Relaxed structures from a DFT study of TiCl4 adsorbed on GaN(0001), with OH on three in four of the top Ga atoms and H2O on the rest

They can include metastable forms and reference structures, such as a clean host or a free molecule. Learned potentials proposed many of the starting structures, and made any amorphous part.

A slab (Cl4Ga48H24N48O12Ti), relaxed in r2SCAN+rVV10 with the first 57 atoms held:
137
Lattice="11.0056 0 0 -5.5028 9.5311 0 0 0 33" pbc="T T F"
H 1.828 0.011 5
H -0.904 1.588 5.001
H 1.827 3.166 5.001
H 7.331 3.188 5
H 4.599 4.765 5.001
H 7.33 6.343 5
H 1.828 6.365 5.001
H -0.904 7.942 5.001
H 1.827 9.52 5.001
N 7.339 0.003 6.021
N 4.586 1.588 5.954
N 10.085 1.588 6.021
N 1.836 3.18 6.021
N 7.339 3.174 6.02
N -0.917 4.766 5.954
N 4.582 4.765 6.021
N -3.667 6.357 6.02
N 1.836 6.351 6.021
N -0.921 7.942 6.021
N 4.586 7.942 5.954
N -3.667 9.528 6.02
Ga 3.708 0.068 6.604
Ga 0.917 1.588 6.64
Ga 6.341 1.589 6.604
Ga 3.708 3.109 6.604
Ga -1.795 3.245 6.604
Ga 0.839 4.766 6.604
Ga 6.42 4.765 6.64
Ga -1.795 6.286 6.604
Ga 3.708 6.422 6.604
Ga 0.917 7.942 6.64
Ga 6.342 7.943 6.604
Ga 3.708 9.463 6.603
N 3.668 0 8.56
N 9.171 0 8.56
N 0.917 1.589 8.56
N 6.42 1.589 8.56
N -1.834 3.177 8.56
N 3.668 3.177 8.56
N 0.917 4.766 8.56
N 6.42 4.766 8.56
N -1.834 6.354 8.56
N 3.668 6.354 8.56
N -4.586 7.943 8.56
N 0.917 7.943 8.56
Ga 1.834 0 9.198
Ga 7.337 0 9.198
Ga -0.917 1.589 9.198
Ga 4.586 1.589 9.198
Ga 1.834 3.177 9.198
Ga 7.337 3.177 9.198
Ga -0.917 4.766 9.198
Ga 4.586 4.766 9.198
Ga -3.668 6.354 9.198
Ga 1.834 6.354 9.198
Ga -0.917 7.943 9.198
Ga 4.586 7.943 9.198
N 1.834 0.005 11.135
N 7.333 -0.001 11.141
N -0.901 1.594 11.133
N 4.581 1.595 11.149
N 1.845 3.174 11.137
N 7.319 3.18 11.145
N -0.922 4.769 11.141
N 1.832 6.345 11.14
N 7.34 6.339 11.145
N -0.913 7.943 11.139
N 4.581 7.937 11.137
N 4.576 4.774 11.151
Ga 3.668 0 11.785
Ga 9.178 0.007 11.752
Ga 0.935 1.599 11.809
Ga 6.409 1.586 11.788
Ga 3.668 3.186 11.819
Ga 9.163 3.173 11.758
Ga 0.919 4.75 11.785
Ga 6.396 4.766 11.816
Ga -1.828 6.362 11.789
Ga 3.655 6.358 11.819
Ga -4.582 7.939 11.755
Ga 0.922 7.927 11.794
N 9.186 0.019 13.695
N 0.95 1.606 13.746
N 9.15 3.166 13.689
N 0.884 4.718 13.71
N -4.574 7.93 13.685
N 0.938 7.924 13.72
N -1.832 9.523 13.72
N 6.415 1.576 13.76
N 3.686 3.184 13.771
N 6.378 4.769 13.765
N -1.815 6.371 13.763
N 3.646 6.401 13.773
Ga -0.897 1.602 14.326
Ga 7.326 3.182 14.334
Ga -0.92 4.752 14.281
Ga -3.657 6.354 14.326
Ga 4.604 7.967 14.276
Ga -3.663 9.524 14.337
Ga 1.852 9.503 14.283
Ga 4.573 1.583 14.37
Ga -0.871 7.953 14.397
Ga 1.875 3.237 14.495
Ga 4.5 4.804 14.506
Ga 1.779 6.261 14.524
O 2.715 4.868 15.673
O 0.606 6.515 16.023
O -1.136 4.324 16.135
O -0.741 1.484 16.164
O 4.239 1.483 16.194
O 7.67 3.147 16.173
O 7.24 6.35 16.191
O 4.912 8.104 16.188
O -1.066 8.347 16.236
O -3.906 9.32 16.183
H -2.059 3.885 16.304
O 5.281 4.916 16.349
H 5.841 8.62 16.305
H 0.644 2.126 16.437
O 1.54 2.616 16.359
H 6.155 5.549 16.415
H -1.218 9.318 16.393
Cl 1.994 9.35 16.518
H 9.492 1.817 16.635
H 2.247 1.996 16.626
H 2.453 4.883 16.605
H 4.229 8.643 16.625
H -3.239 8.728 16.558
H 6.945 3.457 16.727
H -2.978 6.26 16.746
H 4.938 1.675 16.829
H -0.935 4.96 16.856
H 4.616 5.255 16.964
Ti 0.286 7.441 17.503
Cl -1.304 6.101 18.498
Cl 2.179 6.652 18.553
Cl -0.143 9.258 18.893

A slab (Cl4Ga48H24N48O12Ti), relaxed in r2SCAN+rVV10 with the first 57 atoms held:
137
Lattice="11.0056 0 0 -5.5028 9.5311 0 0 0 33" pbc="T T F"
H 1.828 0.011 5
H -0.904 1.588 5.001
H 1.827 3.166 5.001
H 7.331 3.188 5
H 4.599 4.765 5.001
H 7.33 6.343 5
H 1.828 6.365 5.001
H -0.904 7.942 5.001
H 1.827 9.52 5.001
N 7.339 0.003 6.021
N 4.586 1.588 5.954
N 10.085 1.588 6.021
N 1.836 3.18 6.021
N 7.339 3.174 6.02
N -0.917 4.766 5.954
N 4.582 4.765 6.021
N -3.667 6.357 6.02
N 1.836 6.351 6.021
N -0.921 7.942 6.021
N 4.586 7.942 5.954
N -3.667 9.528 6.02
Ga 3.708 0.068 6.604
Ga 0.917 1.588 6.64
Ga 6.341 1.589 6.604
Ga 3.708 3.109 6.604
Ga -1.795 3.245 6.604
Ga 0.839 4.766 6.604
Ga 6.42 4.765 6.64
Ga -1.795 6.286 6.604
Ga 3.708 6.422 6.604
Ga 0.917 7.942 6.64
Ga 6.342 7.943 6.604
Ga 3.708 9.463 6.603
N 3.668 0 8.56
N 9.171 0 8.56
N 0.917 1.589 8.56
N 6.42 1.589 8.56
N -1.834 3.177 8.56
N 3.668 3.177 8.56
N 0.917 4.766 8.56
N 6.42 4.766 8.56
N -1.834 6.354 8.56
N 3.668 6.354 8.56
N -4.586 7.943 8.56
N 0.917 7.943 8.56
Ga 1.834 0 9.198
Ga 7.337 0 9.198
Ga -0.917 1.589 9.198
Ga 4.586 1.589 9.198
Ga 1.834 3.177 9.198
Ga 7.337 3.177 9.198
Ga -0.917 4.766 9.198
Ga 4.586 4.766 9.198
Ga -3.668 6.354 9.198
Ga 1.834 6.354 9.198
Ga -0.917 7.943 9.198
Ga 4.586 7.943 9.198
N 1.846 0.003 11.144
N 7.317 0.002 11.135
N -0.915 1.587 11.132
N 1.827 3.165 11.145
N 7.34 3.168 11.138
N -0.909 4.771 11.148
N 4.59 4.761 11.137
N 1.837 6.342 11.134
N 7.328 6.357 11.147
N -0.915 7.944 11.137
N 4.595 7.961 11.141
N 4.582 1.597 11.154
Ga 3.678 6.364 11.744
Ga 3.678 0.004 11.808
Ga 9.148 0.014 11.764
Ga 0.914 1.576 11.809
Ga 6.408 1.593 11.819
Ga -1.827 3.177 11.778
Ga 3.654 3.179 11.802
Ga 0.928 4.75 11.814
Ga 6.427 4.751 11.774
Ga -1.838 6.36 11.775
Ga 0.921 7.93 11.773
Ga -4.574 7.964 11.806
N 9.113 0.012 13.705
N 0.878 1.546 13.734
N -1.819 3.181 13.713
N 6.432 4.735 13.717
N -1.857 6.365 13.726
N 3.698 6.382 13.677
N 0.933 7.902 13.702
N -1.794 9.514 13.75
N 6.395 1.598 13.772
N 3.643 3.228 13.755
N 0.939 4.742 13.768
N -4.575 7.976 13.771
Ga 10.063 1.579 14.34
Ga -0.918 4.781 14.327
Ga 4.601 4.788 14.262
Ga 1.867 6.338 14.343
Ga 7.314 6.342 14.325
Ga -0.888 7.925 14.332
Ga 4.577 7.983 14.254
Ga 7.368 3.162 14.405
Ga 1.781 9.514 14.37
Ga 1.903 0.048 14.514
Ga 4.505 1.626 14.469
Ga 1.81 3.087 14.502
O 2.675 1.583 15.617
O 2.398 6.287 16.12
O 10.146 1.325 16.196
O 7.878 3.397 16.179
O -0.916 4.982 16.184
O 4.602 5.07 16.179
O 6.992 6.275 16.178
O -0.704 7.954 16.186
O 4.408 8.206 16.205
O 1.644 9.28 16.202
O 1.046 3.413 16.337
O -3.746 8.805 16.342
H 0.31 4.129 16.406
H 3.73 5.574 16.374
H 5.406 5.61 16.406
H 4.468 9.2 16.396
H -1.654 4.425 16.507
H -3.871 7.813 16.452
H 3.515 7.889 16.466
H 2.831 1.628 16.57
H 9.373 1.735 16.618
Cl 5.251 2.005 16.622
H 0.585 2.582 16.585
H 7.513 5.573 16.594
H -0.966 7.114 16.596
H 7.225 3.048 16.8
H 1.752 6.377 16.844
H -3.064 9.073 17.011
Ti 0.491 9.153 17.542
Cl -1.702 9.442 18.527
Cl 0.924 7.182 18.609
Cl 7.118 0.863 19.047

A slab (Cl4Ga48H24N48O12Ti), relaxed in r2SCAN+rVV10 with the first 57 atoms held:
137
Lattice="11.0056 0 0 -5.5028 9.5311 0 0 0 33" pbc="T T F"
H 1.828 0.011 5
H -0.904 1.588 5.001
H 1.827 3.166 5.001
H 7.331 3.188 5
H 4.599 4.765 5.001
H 7.33 6.343 5
H 1.828 6.365 5.001
H -0.904 7.942 5.001
H 1.827 9.52 5.001
N 7.339 0.003 6.021
N 4.586 1.588 5.954
N 10.085 1.588 6.021
N 1.836 3.18 6.021
N 7.339 3.174 6.02
N -0.917 4.766 5.954
N 4.582 4.765 6.021
N -3.667 6.357 6.02
N 1.836 6.351 6.021
N -0.921 7.942 6.021
N 4.586 7.942 5.954
N -3.667 9.528 6.02
Ga 3.708 0.068 6.604
Ga 0.917 1.588 6.64
Ga 6.341 1.589 6.604
Ga 3.708 3.109 6.604
Ga -1.795 3.245 6.604
Ga 0.839 4.766 6.604
Ga 6.42 4.765 6.64
Ga -1.795 6.286 6.604
Ga 3.708 6.422 6.604
Ga 0.917 7.942 6.64
Ga 6.342 7.943 6.604
Ga 3.708 9.463 6.603
N 3.668 0 8.56
N 9.171 0 8.56
N 0.917 1.589 8.56
N 6.42 1.589 8.56
N -1.834 3.177 8.56
N 3.668 3.177 8.56
N 0.917 4.766 8.56
N 6.42 4.766 8.56
N -1.834 6.354 8.56
N 3.668 6.354 8.56
N -4.586 7.943 8.56
N 0.917 7.943 8.56
Ga 1.834 0 9.198
Ga 7.337 0 9.198
Ga -0.917 1.589 9.198
Ga 4.586 1.589 9.198
Ga 1.834 3.177 9.198
Ga 7.337 3.177 9.198
Ga -0.917 4.766 9.198
Ga 4.586 4.766 9.198
Ga -3.668 6.354 9.198
Ga 1.834 6.354 9.198
Ga -0.917 7.943 9.198
Ga 4.586 7.943 9.198
N -0.916 1.589 11.141
N 4.588 1.591 11.149
N 1.833 3.179 11.142
N 7.337 3.163 11.137
N -0.914 4.765 11.144
N 4.584 4.771 11.129
N 7.335 6.346 11.122
N 1.826 6.359 11.15
N 4.581 7.96 11.141
N -3.662 9.528 11.13
N -0.908 7.942 11.151
N 1.829 9.526 11.159
Ga 3.669 0.003 11.787
Ga 9.166 0.015 11.807
Ga 0.92 1.579 11.777
Ga 6.417 1.585 11.816
Ga -1.835 3.179 11.792
Ga 3.671 3.184 11.779
Ga 0.915 4.767 11.803
Ga 6.423 4.756 11.768
Ga -1.844 6.349 11.78
Ga 3.669 6.366 11.767
Ga -4.581 7.935 11.768
Ga 0.921 7.942 11.824
N 3.674 0.003 13.735
N 0.939 1.57 13.702
N -1.835 3.177 13.728
N 3.676 3.201 13.728
N 6.418 4.743 13.681
N -1.857 6.348 13.713
N 3.677 6.376 13.699
N 6.425 7.93 13.691
N 9.163 0.027 13.777
N 6.414 1.577 13.775
N 0.919 4.761 13.765
N 0.917 7.937 13.807
Ga 1.843 3.163 14.315
Ga 4.61 4.785 14.295
Ga -0.945 7.932 14.308
Ga 4.597 7.954 14.306
Ga 7.336 0.008 14.436
Ga -0.885 1.615 14.39
Ga 4.584 1.602 14.399
Ga 7.339 3.183 14.393
Ga -0.938 4.758 14.377
Ga 1.861 6.34 14.415
Ga 7.307 6.335 14.377
Ga -3.664 9.512 14.358
O -0.458 1.995 16.123
O 4.966 8.15 16.142
O 4.121 1.582 16.164
O 1.944 2.914 16.21
O 7.197 3.473 16.17
O 4.626 5.066 16.192
O -0.943 5.188 16.165
O 7.022 6.194 16.184
O 2.39 6.324 16.164
O -1.252 7.671 16.195
O -3.887 9.346 16.19
O 7.34 0.072 16.3
H 5.899 8.636 16.324
H 2.779 2.345 16.39
H 1.097 2.421 16.443
H 3.794 5.6 16.415
H 5.475 5.585 16.39
H -1.239 6.643 16.353
H 7.373 5.321 16.452
H -3.162 8.864 16.608
H 7.627 2.881 16.805
H -0.956 4.472 16.807
H 4.785 1.743 16.853
H 9.937 1.813 16.859
H 1.75 6.451 16.882
H -0.639 8.009 16.9
H 4.363 8.191 16.921
Ti 7.361 0.053 18.04
Cl 8.685 1.937 18.52
Cl 0.574 7.632 18.468
Cl 5.6 1.246 18.843
Cl 3.639 8.316 18.796

A slab (Cl4Ga48H24N48O12Ti), relaxed in r2SCAN+rVV10 with the first 57 atoms held:
137
Lattice="11.0056 0 0 -5.5028 9.5311 0 0 0 33" pbc="T T F"
H 1.828 0.011 5
H -0.904 1.588 5.001
H 1.827 3.166 5.001
H 7.331 3.188 5
H 4.599 4.765 5.001
H 7.33 6.343 5
H 1.828 6.365 5.001
H -0.904 7.942 5.001
H 1.827 9.52 5.001
N 7.339 0.003 6.021
N 4.586 1.588 5.954
N 10.085 1.588 6.021
N 1.836 3.18 6.021
N 7.339 3.174 6.02
N -0.917 4.766 5.954
N 4.582 4.765 6.021
N -3.667 6.357 6.02
N 1.836 6.351 6.021
N -0.921 7.942 6.021
N 4.586 7.942 5.954
N -3.667 9.528 6.02
Ga 3.708 0.068 6.604
Ga 0.917 1.588 6.64
Ga 6.341 1.589 6.604
Ga 3.708 3.109 6.604
Ga -1.795 3.245 6.604
Ga 0.839 4.766 6.604
Ga 6.42 4.765 6.64
Ga -1.795 6.286 6.604
Ga 3.708 6.422 6.604
Ga 0.917 7.942 6.64
Ga 6.342 7.943 6.604
Ga 3.708 9.463 6.603
N 3.668 0 8.56
N 9.171 0 8.56
N 0.917 1.589 8.56
N 6.42 1.589 8.56
N -1.834 3.177 8.56
N 3.668 3.177 8.56
N 0.917 4.766 8.56
N 6.42 4.766 8.56
N -1.834 6.354 8.56
N 3.668 6.354 8.56
N -4.586 7.943 8.56
N 0.917 7.943 8.56
Ga 1.834 0 9.198
Ga 7.337 0 9.198
Ga -0.917 1.589 9.198
Ga 4.586 1.589 9.198
Ga 1.834 3.177 9.198
Ga 7.337 3.177 9.198
Ga -0.917 4.766 9.198
Ga 4.586 4.766 9.198
Ga -3.668 6.354 9.198
Ga 1.834 6.354 9.198
Ga -0.917 7.943 9.198
Ga 4.586 7.943 9.198
N -0.918 1.588 11.139
N 4.589 1.596 11.144
N 1.837 3.172 11.139
N 7.34 3.171 11.139
N -0.916 4.763 11.139
N 4.58 4.777 11.138
N 7.339 6.344 11.13
N 1.829 6.361 11.149
N -0.912 7.941 11.141
N 4.581 7.95 11.145
N -3.666 9.528 11.133
N 1.83 9.529 11.158
Ga 3.676 0.003 11.776
Ga 9.172 0.007 11.807
Ga 0.914 1.582 11.774
Ga 6.419 1.593 11.806
Ga -1.83 3.177 11.799
Ga 3.674 3.187 11.788
Ga 0.916 4.762 11.779
Ga 6.415 4.756 11.775
Ga -1.832 6.349 11.784
Ga 3.665 6.366 11.801
Ga 0.911 7.944 11.815
Ga 6.421 7.932 11.762
N 3.676 0.007 13.711
N 0.924 1.571 13.711
N -1.824 3.171 13.738
N 3.675 3.202 13.737
N 0.92 4.746 13.72
N 6.409 4.752 13.696
N -1.836 6.341 13.726
N -4.571 7.923 13.696
N 9.173 0.013 13.763
N 6.411 1.598 13.764
N 3.658 6.383 13.753
N 0.897 7.94 13.777
Ga 1.841 3.166 14.3
Ga 7.335 6.33 14.301
Ga -3.659 9.517 14.285
Ga 7.332 0.005 14.387
Ga -0.905 1.594 14.416
Ga 4.571 1.6 14.386
Ga 7.348 3.183 14.383
Ga -0.915 4.755 14.387
Ga 4.591 4.79 14.384
Ga 1.826 6.339 14.368
Ga -0.951 7.942 14.394
Ga 4.607 7.953 14.387
O 4.232 1.723 16.19
O -0.484 1.851 16.186
O 1.916 2.877 16.209
O 7.59 3.487 16.187
O -0.749 5.033 16.196
O 4.858 4.958 16.189
O 7.199 6.042 16.217
O 1.786 6.105 16.201
O -1.36 8.085 16.187
O 5.073 8.098 16.15
O -3.659 9.269 16.197
H 2.764 2.347 16.406
H 7.513 5.077 16.351
H 6.211 5.895 16.381
H -2.834 8.714 16.399
H -4.522 8.772 16.413
H 1.083 2.367 16.452
H 0.947 5.666 16.466
Cl 7.332 0.125 16.569
H 4.497 0.938 16.687
H 6.901 3.099 16.739
H -1.017 4.248 16.692
H 4.082 5.171 16.721
H -1.201 7.257 16.662
H 9.978 1.386 16.835
H 4.421 7.861 16.831
H 2.498 6.616 17.183
O 3.2 6.969 17.951
Cl 9.858 0.141 19.231
Ti 3.124 7.83 19.451
Cl 1.017 8.275 19.893
Cl 3.985 6.561 21.023

A slab (Ga48H24N48O12), relaxed in r2SCAN+rVV10 with the first 57 atoms held:
132
Lattice="11.0056 0 0 -5.5028 9.5311 0 0 0 29" pbc="T T F"
H 1.828 0.011 5
H -0.904 1.588 5.001
H 1.827 3.166 5.001
H 7.331 3.188 5
H 4.599 4.765 5.001
H 7.33 6.343 5
H 1.828 6.365 5.001
H -0.904 7.942 5.001
H 1.827 9.52 5.001
N 7.339 0.003 6.021
N 4.586 1.588 5.954
N 10.085 1.588 6.021
N 1.836 3.18 6.021
N 7.339 3.174 6.02
N -0.917 4.766 5.954
N 4.582 4.765 6.021
N -3.667 6.357 6.02
N 1.836 6.351 6.021
N -0.921 7.942 6.021
N 4.586 7.942 5.954
N -3.667 9.528 6.02
Ga 3.708 0.068 6.604
Ga 0.917 1.588 6.64
Ga 6.341 1.589 6.604
Ga 3.708 3.109 6.604
Ga -1.795 3.245 6.604
Ga 0.839 4.766 6.604
Ga 6.42 4.765 6.64
Ga -1.795 6.286 6.604
Ga 3.708 6.422 6.604
Ga 0.917 7.942 6.64
Ga 6.342 7.943 6.604
Ga 3.708 9.463 6.603
N 3.668 0 8.56
N 9.171 0 8.56
N 0.917 1.589 8.56
N 6.42 1.589 8.56
N -1.834 3.177 8.56
N 3.668 3.177 8.56
N 0.917 4.766 8.56
N 6.42 4.766 8.56
N -1.834 6.354 8.56
N 3.668 6.354 8.56
N -4.586 7.943 8.56
N 0.917 7.943 8.56
Ga 1.834 0 9.198
Ga 7.337 0 9.198
Ga -0.917 1.589 9.198
Ga 4.586 1.589 9.198
Ga 1.834 3.177 9.198
Ga 7.337 3.177 9.198
Ga -0.917 4.766 9.198
Ga 4.586 4.766 9.198
Ga -3.668 6.354 9.198
Ga 1.834 6.354 9.198
Ga -0.917 7.943 9.198
Ga 4.586 7.943 9.198
N -0.911 1.607 11.143
N 4.58 1.578 11.146
N 1.838 3.167 11.129
N 7.351 3.189 11.143
N -0.918 4.777 11.145
N 4.575 4.78 11.141
N 1.82 6.35 11.143
N 7.334 6.351 11.124
N -0.915 7.933 11.138
N 4.572 7.938 11.145
N -3.655 9.515 11.134
N 7.344 0.004 11.163
Ga 6.41 1.619 11.744
Ga 9.209 0.014 11.765
Ga 0.932 1.569 11.762
Ga -1.814 3.208 11.835
Ga 3.672 3.18 11.766
Ga 0.911 4.751 11.796
Ga 6.414 4.777 11.773
Ga -1.846 6.358 11.82
Ga 3.636 6.36 11.829
Ga 0.9 7.924 11.787
Ga 6.414 7.93 11.774
Ga -1.823 9.499 11.832
N 0.943 1.539 13.685
N 6.418 1.627 13.73
N 3.691 3.167 13.714
N 0.943 4.682 13.723
N 6.393 4.762 13.696
N -1.907 6.37 13.74
N 6.38 7.927 13.695
N 0.942 7.992 13.742
N 9.214 0.046 13.766
N -1.803 3.233 13.787
N 3.592 6.363 13.776
N -1.799 9.47 13.772
Ga 7.362 0.038 14.01
Ga 1.859 3.12 14.247
Ga 4.568 1.558 14.339
Ga 7.352 3.221 14.333
Ga 4.572 4.777 14.328
Ga -3.657 9.476 14.331
Ga -0.861 1.652 14.378
Ga 7.289 6.354 14.363
Ga 4.576 7.923 14.387
Ga -0.853 4.918 14.535
Ga 1.69 6.321 14.527
Ga -0.852 7.797 14.614
O 0.048 6.341 15.57
O 4.414 1.601 16.197
O -0.449 1.757 16.188
O 1.854 2.881 16.198
O 7.324 3.173 16.2
O 4.646 4.756 16.205
O 7.147 6.206 16.201
O 4.847 8.019 16.201
O -3.679 9.402 16.179
H 2.623 2.312 16.442
H 0.978 2.361 16.361
H 8.569 3.991 16.434
O -1.506 4.429 16.396
H 5.378 5.369 16.426
O 2.536 6.157 16.388
O -1.318 8.538 16.437
H 6.64 3.776 16.524
H 3.357 5.537 16.472
H 6.721 7.007 16.536
H -2.322 8.686 16.489
H -4.574 9.19 16.492
H -1.034 9.489 16.519
H 4.982 2.274 16.591
H -1.077 2.269 16.707
H 4.06 7.833 16.722
H -1.545 5.293 16.832
H 1.787 5.853 16.92
